Relaxed structures from a DFT study of an O vacancy near the interface of Al2O3 on cation-terminated In0.5Ga0.5As(001)

They can include metastable forms and reference structures, such as a clean host or a free molecule. Learned potentials proposed many of the starting structures, and made any amorphous part.

A periodic cell (Al116As96Ga56H4In56O195, charge +1, net moment 1 μB), relaxed in HSE06:
523
Lattice="11.849 11.7451 0 -11.849 11.7451 0 0.4268 0.5867 31.418" pbc="T T T"
Ga -2.769 3.114 0.123
In -5.336 5.554 0.059
O -4.318 10.337 0.067
O 7.837 10.542 0.097
In 0.375 11.845 0.063
In -11.4 11.864 0.062
In -5.37 17.375 0.052
Ga 2.623 3.341 0.243
Ga -2.805 14.93 0.2
In -0.369 6.512 0.286
Ga 2.627 15.025 0.251
In -0.418 18.336 0.28
In -5.776 11.807 0.438
In 6.138 11.781 0.442
Ga -3 9.177 0.682
Ga 2.857 9.194 0.807
Ga 8.966 9.247 0.804
Ga -8.943 9.201 0.855
As 4.364 4.745 1.536
As 4.359 16.435 1.506
As -1.601 4.685 1.684
As -4.244 13.52 1.669
As 7.633 13.522 1.668
As -1.589 16.478 1.705
As 1.667 1.67 1.817
As -4.339 7.387 1.754
As 1.543 7.48 1.823
As -1.446 10.725 1.78
As 1.629 13.381 1.809
As -4.318 19.197 1.75
As 1.552 19.216 1.813
As 10.527 10.758 1.864
As -7.442 10.644 2.039
As 4.397 10.628 1.976
In 0.039 3.198 3.136
In 0.03 14.937 3.138
In -5.956 14.999 3.088
In 5.907 14.976 3.083
Ga 3.098 6.105 3.208
In 0.003 9.121 3.242
Ga -2.862 12.074 3.224
Ga 9.014 12.083 3.235
Ga 3.089 17.809 3.183
Ga -2.968 6.046 3.269
In -5.857 8.942 3.25
In 5.979 8.964 3.254
Ga -2.976 17.828 3.282
In 0.069 20.853 3.3
Ga -8.872 12.095 3.412
Ga 2.978 12.071 3.386
As 1.679 4.633 4.63
As -4.239 10.509 4.625
As 7.615 10.52 4.622
As 1.674 16.361 4.629
As -1.546 1.82 4.72
As -4.346 4.596 4.696
As -1.562 7.572 4.67
As 4.342 7.603 4.735
As 1.631 10.518 4.749
As -7.409 13.543 4.731
As 4.432 13.526 4.713
As -1.561 13.555 4.705
As -4.344 16.355 4.693
As -1.551 19.325 4.687
As 4.335 19.323 4.713
As -10.188 10.532 4.793
In 0.088 6.126 6.107
Ga -2.903 9.063 6.143
Ga 8.947 9.072 6.147
In -5.827 11.979 6.124
In 6.02 11.98 6.123
In 0.091 17.861 6.114
In 0.031 0.299 6.169
Ga -2.936 3.208 6.197
Ga 3.026 3.225 6.175
In -5.88 6.124 6.159
In 5.973 6.131 6.167
Ga -8.827 9.065 6.222
Ga 2.998 9.079 6.215
In 0.03 12.04 6.152
Ga -2.938 14.955 6.191
Ga 3.027 14.954 6.169
As 1.659 1.746 7.63
As -1.527 4.685 7.609
As 4.384 4.68 7.647
As -4.279 7.609 7.615
As 1.639 7.589 7.641
As 7.574 7.614 7.619
As -7.433 10.549 7.631
As -1.547 10.543 7.612
As 10.301 10.545 7.621
As 4.403 10.555 7.625
As -4.272 13.452 7.642
As 1.654 13.483 7.624
As 7.574 13.451 7.645
As -1.527 16.424 7.61
As 4.382 16.416 7.641
As 1.645 19.328 7.641
In 0.054 3.209 9.096
Ga 3.023 6.14 9.106
Ga -2.887 6.152 9.078
In -5.861 9.073 9.108
In 0.039 9.076 9.086
In 5.979 9.076 9.101
Ga -8.817 12.018 9.09
Ga -2.893 11.997 9.109
Ga 3.028 12.019 9.091
Ga 8.952 11.997 9.114
In -5.86 14.948 9.096
In 0.055 14.949 9.095
In 5.988 14.947 9.098
Ga -2.885 17.898 9.078
Ga 3.025 17.877 9.105
In 0.043 20.817 9.085
As -4.25 4.688 10.548
As -10.207 10.547 10.54
As 1.639 10.548 10.542
As -4.248 16.433 10.547
As 1.641 4.695 10.563
As -1.525 7.594 10.574
As 4.405 7.583 10.573
As -4.256 10.527 10.576
As 7.587 10.525 10.575
As -7.455 13.488 10.564
As -1.519 13.467 10.575
As 4.391 13.489 10.565
As 10.329 13.469 10.574
As 1.64 16.437 10.563
As -1.523 19.338 10.574
As 4.406 19.324 10.571
Ga 3.017 3.231 12
Ga -2.902 9.041 12.038
Ga 2.991 9.05 11.976
Ga 8.945 9.04 12.036
In -5.816 12.05 12.018
In 6.03 12.05 12.019
Ga -2.873 14.977 12.014
Ga 3.015 14.975 12.003
Ga 8.975 14.977 12.014
Ga 2.993 20.793 11.975
In 6.036 6.148 12.062
In 0.077 6.153 12.077
In 0.074 12.003 12.065
In 11.924 12.003 12.06
In 0.078 17.897 12.078
In 6.034 17.893 12.065
As -7.461 10.517 13.361
As 4.386 10.518 13.363
As 1.643 1.812 13.482
As -1.497 4.654 13.54
As 4.409 4.663 13.481
As -1.543 10.497 13.497
As 10.305 10.497 13.494
As -4.235 13.552 13.488
As 1.641 13.559 13.486
As 7.612 13.552 13.487
As -1.497 16.399 13.541
As 4.406 16.409 13.483
As -4.21 7.582 13.58
As 1.654 7.646 13.55
As -4.21 19.326 13.58
As 1.654 19.391 13.55
Ga -8.782 12.022 14.766
Ga 3.067 12.023 14.767
Ga 3.053 6.128 14.937
In -5.868 9.148 14.885
In 5.979 9.146 14.884
Ga -2.866 12.045 14.899
Ga 8.981 12.044 14.897
Ga 3.05 17.874 14.94
In -5.88 14.952 14.992
In 5.965 14.951 14.993
In 0.08 3.23 15.082
Ga -2.835 6.068 15.071
In -0.045 9.009 15.051
In 0.08 14.979 15.087
Ga -2.833 17.814 15.073
In -0.044 20.757 15.05
As -10.261 10.714 16.225
As 1.589 10.711 16.223
As -4.398 10.764 16.316
As 7.448 10.765 16.311
As -7.329 13.229 16.332
As 4.516 13.231 16.334
As 4.5 7.578 16.379
As 4.5 19.326 16.378
As 1.766 4.704 16.483
As -1.479 13.358 16.487
As 10.369 13.357 16.484
As -4.216 16.293 16.529
As 7.631 16.293 16.526
As 1.762 16.455 16.491
As -1.458 7.45 16.674
As -1.456 19.199 16.674
Ga 2.897 9.063 17.414
Ga 2.899 20.813 17.413
Ga -3.086 9.115 17.506
Ga 8.761 9.117 17.503
Ga -8.759 14.665 17.634
Ga 3.085 14.667 17.636
In -5.432 6.462 17.789
In 6.418 6.461 17.794
In 0.416 0.525 18.011
In 0.421 12.269 18.007
Ga -2.976 14.58 18.005
Ga 8.871 14.58 18.003
O 1.536 8.003 18.169
O 1.544 19.753 18.174
In 0.495 6.197 18.281
In -5.743 12.15 18.277
In 6.103 12.146 18.275
In 0.493 17.952 18.294
O -4.461 8.167 18.403
O 7.388 8.167 18.401
O 1.641 2.138 18.589
O 1.637 13.883 18.596
O -3.984 13.246 18.939
O 7.86 13.247 18.931
H -2.212 3.728 19.022
O -7.487 15.089 18.951
O 4.356 15.091 18.952
H -2.21 15.469 19.029
O -9.002 10.03 19.095
O 2.839 10.023 19.094
O -3.07 10.156 19.138
O 8.776 10.16 19.129
O 3.424 6.037 19.518
O 3.416 17.784 19.527
Al 1.381 8.984 19.602
O -7.466 12.459 19.606
O 4.375 12.457 19.601
Al 1.389 20.741 19.604
O -6.089 10.261 19.689
O 5.756 10.26 19.68
O 0.764 4.651 19.759
Al 4.622 4.848 19.793
Al -4.603 9.304 19.766
Al 7.246 9.305 19.764
O 0.759 16.392 19.765
Al 4.616 16.595 19.791
O -5.737 17.582 19.792
O 6.105 17.589 19.788
O -0.308 9.363 19.869
O -0.182 11.788 19.931
O 11.667 11.785 19.931
O -0.303 21.104 19.861
Al 1.192 2.982 20.069
Al 10.224 10.647 20.129
Al -1.627 10.651 20.133
Al -7.772 10.801 20.145
Al 4.072 10.798 20.139
Al 1.194 14.727 20.077
O -0.015 6.99 20.485
O -0.018 18.726 20.475
Al -7.428 14.01 20.574
Al 4.416 14.005 20.573
Al 8.054 13.228 20.748
O -0.341 2.518 20.809
Al -3.786 13.234 20.756
O -0.331 14.265 20.842
O -5.522 13.962 20.919
O 6.316 13.962 20.907
Al 3.152 6.829 20.995
O 2.314 8.333 20.957
Al 3.15 18.583 21.002
O 2.317 20.088 20.962
O 2.644 2.954 21.088
O 9.613 12.244 21.119
O -2.227 12.253 21.13
O 2.646 14.702 21.091
Al 0.513 5.539 21.24
O -4.603 8.223 21.21
O 7.241 8.217 21.205
Al 0.511 17.283 21.245
Al -0.794 20.103 21.347
Al -5.596 6.722 21.351
Al 6.252 6.717 21.357
Al -0.795 8.366 21.356
O -2.212 9.577 21.446
O -7.04 15.78 21.378
O 4.807 15.786 21.378
O -2.215 21.296 21.421
O -3.227 14.854 21.509
O 8.613 14.855 21.494
Al -0.381 12.595 21.609
Al 11.459 12.602 21.616
O -8.616 10.649 21.802
O 3.231 10.645 21.794
Al -1.506 3.3 21.927
O 7.389 11.939 21.923
O -4.444 11.951 21.945
Al -5.082 15.445 21.914
Al 6.763 15.444 21.906
O 2.177 5.682 21.992
O 4.607 6.943 21.986
Al -1.502 15.05 21.952
O 2.174 17.433 22
O 4.611 18.7 21.988
O -0.835 4.923 22.221
O -7.49 12.973 22.171
O 4.349 12.963 22.173
O -0.83 16.672 22.239
Al 3.119 4.098 22.433
O -10.563 12.685 22.368
O 1.288 12.689 22.382
Al 3.136 15.853 22.427
O -4.853 17.193 22.359
O 6.995 17.198 22.351
O -1.913 7.411 22.475
Al -3.31 8.572 22.512
O 0.39 9.07 22.544
Al 2.208 9.272 22.464
O -1.905 19.145 22.481
Al -3.307 20.303 22.498
O 0.388 20.803 22.532
Al 2.203 21.023 22.477
Al -5.809 12.868 22.603
Al 6.032 12.855 22.598
Al -2.816 11.493 22.812
Al 9.026 11.491 22.798
Al -8.932 12.149 22.793
Al 2.916 12.13 22.816
O 10.909 11.446 23.024
O -0.932 11.468 23.039
O -0.799 2.328 23.235
O -0.806 14.1 23.281
O -5.248 14.458 23.372
O 6.579 14.455 23.356
Al -1.498 6.045 23.473
Al -1.501 17.788 23.498
O 1.646 3.763 23.596
O 2.946 8.127 23.625
O 1.668 15.516 23.597
O 2.946 19.875 23.634
O 4.208 4.777 23.686
O -3.255 9.974 23.695
O 8.593 9.963 23.671
O 4.216 16.541 23.687
Al 1.07 2.076 23.77
Al 3.858 6.581 23.779
Al 0.019 10.254 23.821
Al 1.076 13.839 23.763
Al 3.879 18.346 23.781
O -4.188 19.427 23.849
Al -0.001 21.973 23.819
O -4.201 7.704 23.86
O 8.882 12.907 23.945
Al -4.468 5.99 24.024
O -2.965 12.877 24.017
Al -4.475 17.721 24.036
O 1.852 10.362 24.063
O 1.826 22.08 24.08
O -2.818 5.19 24.238
O -9.023 13.07 24.332
O -2.816 16.908 24.262
O -0.031 6.39 24.418
O -5.655 12.231 24.374
O 6.206 12.221 24.372
O 2.84 13.065 24.354
O -0.025 18.124 24.439
Al -4.477 13.524 24.623
Al 7.381 13.522 24.59
Al 1.234 5.124 24.708
Al 1.284 16.903 24.687
O 5.306 6.803 24.759
O 5.319 18.567 24.77
Al -1.493 13.415 24.916
Al 10.354 13.418 24.884
Al 8.226 8.94 25.101
Al -3.627 8.955 25.123
Al 2.469 9.007 25.08
Al 2.442 20.732 25.1
O 0.278 1.448 25.213
O 2.682 5.952 25.239
O 0.288 13.196 25.215
Al -6.764 16.481 25.239
O -4.988 16.544 25.25
Al 5.1 16.496 25.237
O 6.869 16.566 25.239
O -0.779 21.292 25.242
O -0.757 9.605 25.262
O 2.715 17.728 25.251
O -5.464 9.575 25.448
O 6.399 9.554 25.405
O -2.304 7.585 25.554
O -2.312 19.289 25.571
Al -3.257 4.135 25.699
Al -0.375 7.796 25.691
Al -3.278 15.876 25.731
Al -0.392 19.511 25.722
O -1.566 3.352 25.763
Al 6.112 11.239 25.848
Al -5.803 11.261 25.836
O -1.566 15.071 25.814
Al -6.413 8.17 25.921
Al 5.44 8.166 25.905
Al -8.159 13.287 25.86
Al 3.772 13.277 25.854
O -7.206 14.841 25.958
O 4.676 14.855 25.952
O -3.981 14.252 26.111
O 7.875 14.267 26.054
O 1.308 8.347 26.19
O 3.782 8.8 26.208
O 1.297 20.057 26.227
O 3.772 20.541 26.223
O 1.064 4.34 26.293
O 9.792 12.236 26.264
O 1.131 16.101 26.269
O -2.034 12.269 26.386
O -7.293 11.873 26.526
O 4.621 11.864 26.533
O -3.187 9.689 26.73
O 8.648 9.688 26.693
Al -1.502 10.503 26.729
Al 10.333 10.499 26.697
Al 0.751 1.058 26.828
Al 0.853 12.852 26.798
O 4.581 5.412 26.921
O 4.596 17.174 26.929
Al 2.653 5.156 26.988
Al -2.371 6.618 27.022
O -0.618 6.578 27.024
Al -0.311 15.432 26.994
Al 2.699 16.901 27.01
Al -0.388 3.671 27.071
O -5.224 7.532 27.14
O 6.62 7.479 27.089
O 0.288 11.291 27.127
O -9.46 13.311 27.093
O 2.474 13.313 27.102
O -0.646 18.257 27.052
Al -2.412 18.364 27.064
O 0.278 22.928 27.068
O -3.052 5.026 27.241
O -4.955 12.061 27.204
O 6.984 12.061 27.196
O -3.062 16.746 27.283
Al -3.409 12.956 27.4
Al 8.505 13.015 27.351
Al 2.64 8.151 27.587
Al 2.642 19.881 27.617
Al -6.986 15.478 27.72
Al 4.917 15.46 27.718
O -0.283 2.078 27.856
O 1.979 6.499 27.962
Al 7.689 8.821 28.031
O 1.982 18.216 28.009
Al 5.647 6.357 28.141
Al -4.04 8.74 28.086
O 3.107 3.88 28.188
O -0.929 9.463 28.211
O 3.169 15.609 28.205
Al 5.657 18.109 28.16
O -0.966 21.17 28.208
Al -6.506 12.249 28.331
Al 5.455 12.182 28.337
Al 0.335 6.203 28.426
O 4.208 7.615 28.392
O 4.251 19.417 28.408
O -2.85 7.392 28.463
O 6.147 9.706 28.479
O -6.976 13.931 28.476
O 4.966 13.898 28.456
O 8.855 14.403 28.524
O -5.522 16.357 28.456
O 6.336 16.386 28.454
Al 0.32 17.893 28.455
O -2.941 19.182 28.462
O -2.906 14.356 28.587
O -0.059 16.132 28.63
Al 0.386 22.18 28.629
O -0.075 4.506 28.665
O 1.983 9.611 28.655
Al 0.374 10.509 28.667
Al -8.808 13.787 28.733
Al -3.781 15.943 28.746
Al 8.07 15.96 28.715
O 1.986 21.293 28.697
O -5.467 9.719 28.753
O 9.246 12.043 28.809
Al 3.126 13.773 28.76
O -2.894 11.975 28.92
O -8.188 11.954 29.086
O 3.754 11.973 29.132
Al 10.549 13.181 29.209
Al 5.227 8.589 29.437
Al -1.809 20.191 29.447
Al -1.707 8.422 29.47
Al -6.569 8.576 29.515
O 8.51 9.488 29.501
Al -1.681 13.11 29.476
O -3.206 9.414 29.565
O -0.297 7.173 29.679
Al 3.063 10.536 29.719
Al -4.144 10.895 29.69
Al 8.064 11.133 29.747
O -0.291 11.883 29.706
O -0.397 18.841 29.687
O -0.092 23.541 29.714
O -5.661 7.072 29.802
O 6.179 7.11 29.77
Al -8.805 10.517 29.755
O -5.492 12.098 29.826
O 6.538 12.058 29.813
O 1.631 13.834 29.783
O 1.708 2.183 29.913
Al 0.61 3.563 30.03
Al 0.585 15.224 30.041
O -3.526 4.716 30.446
O -3.543 16.467 30.46
O -0.973 2.694 30.562
O -7.637 9.439 30.581
O 4.184 9.43 30.556
O -1.043 14.425 30.609
H 4.021 14.895 30.654
H -7.755 15.062 30.669
O 1.448 4.692 31.075
O 1.447 16.339 31.057
O -1.316 8.731 31.216
O -9.699 10.81 31.234
O 2.091 10.814 31.161
O -1.366 20.519 31.168
